Relaxed crystal structures

Cs3FeO(PO4) (Cc), relaxed in r2SCAN+U:
{"group": "Cc", "cell": {"a": 13.944, "b": 9.689, "c": 6.988, "beta": 110.45}, "sites": [["Cs", "4a", 0.065, 0.6513, 0.265], ["Cs", "4a", 0.8409, 0.1059, 0.2986], ["Cs", "4a", 0.3287, 0.0976, 0.4042], ["Fe", "4a", 0.0665, 0.0047, 0.0251], ["P", "4a", 0.1195, 0.2775, 0.3217], ["O", "4a", 1.0144, 0.9535, 0.2366], ["O", "4a", 0.1316, 0.1941, 0.1409], ["O", "4a", 0.1512, 0.1795, 0.5126], ["O", "4a", 0.1976, 0.3962, 0.3699], ["O", "4a", 1.0091, 0.3311, 0.2708]]}

FePO4·H2O (C2/c), relaxed in r2SCAN+U:
{"group": "C2/c", "cell": {"a": 6.659, "b": 7.822, "c": 7.634, "beta": 118.02}, "sites": [["Fe", "4b", 0, 0.5, 0], ["P", "4e", 0, 0.17, 0.25], ["O", "8f", 0.1857, 0.0592, 0.4077], ["O", "8f", 0.1118, 0.2843, 0.1542], ["O", "4e", 0, 0.6357, 0.25], ["H", "8f", 0.1394, 0.7105, 0.2966]]}

Pb2FeO2(PO4) (Cmcm), relaxed in r2SCAN+U:
{"group": "Cmcm", "cell": {"a": 11.924, "b": 8.561, "c": 5.78}, "sites": [["Pb", "8g", 0.1642, 0.7248, 0.25], ["Fe", "4a", 0, 0, 0], ["P", "4c", 0, 0.3558, 0.25], ["O", "8g", 0.1117, 0.9761, 0.25], ["O", "8f", 0, 0.2501, 0.0245], ["O", "8g", 0.1095, 0.4453, 0.25]]}

Cs2FeO(PO4) (C2221), relaxed in r2SCAN+U:
{"group": "C222_1", "cell": {"a": 5.404, "b": 22.412, "c": 6.045}, "sites": [["Cs", "4b", 0, 0.4388, 0.25], ["Cs", "4b", 0, 0.7984, 0.25], ["Fe", "4b", 0, 0.046, 0.25], ["P", "4b", 0, 0.6377, 0.25], ["O", "4a", 0.0405, 0, 0], ["O", "8c", 0.2796, 0.0939, 0.3031], ["O", "8c", 0.554, 0.1736, 0.4563]]}

Cs2FeO(PO4) (P21/m), relaxed in r2SCAN+U:
{"group": "P2_1/m", "cell": {"a": 5.183, "b": 6.053, "c": 11.415, "beta": 101.05}, "sites": [["Cs", "2e", 0.1914, 0.25, 0.4053], ["Cs", "2e", 0.5621, 0.25, 0.1248], ["Fe", "2e", 0.9898, 0.25, 0.9063], ["P", "2e", 0.4137, 0.25, 0.7253], ["O", "2a", 0, 0, 0], ["O", "2e", 0.3111, 0.25, 0.8477], ["O", "2e", 0.722, 0.25, 0.7689], ["O", "4f", 0.3319, 0.039, 0.6571]]}

K2FeO(PO4) (P21), relaxed in r2SCAN+U:
{"group": "P2_1", "cell": {"a": 5.031, "b": 5.709, "c": 10.664, "beta": 105.54}, "sites": [["K", "2a", 0.5589, 0.7443, 0.138], ["K", "2a", 0.2016, 0.79, 0.412], ["Fe", "2a", 0.0973, 0.2673, 0.0924], ["P", "2a", 0.7157, 0.2298, 0.2762], ["O", "2a", -0.0117, 0.0749, 0.9491], ["O", "2a", 0.4923, 0.2503, 0.139], ["O", "2a", 0.9798, 0.1489, 0.2344], ["O", "2a", 0.7595, 0.467, 0.3413], ["O", "2a", 0.6407, 0.0343, 0.3559]]}
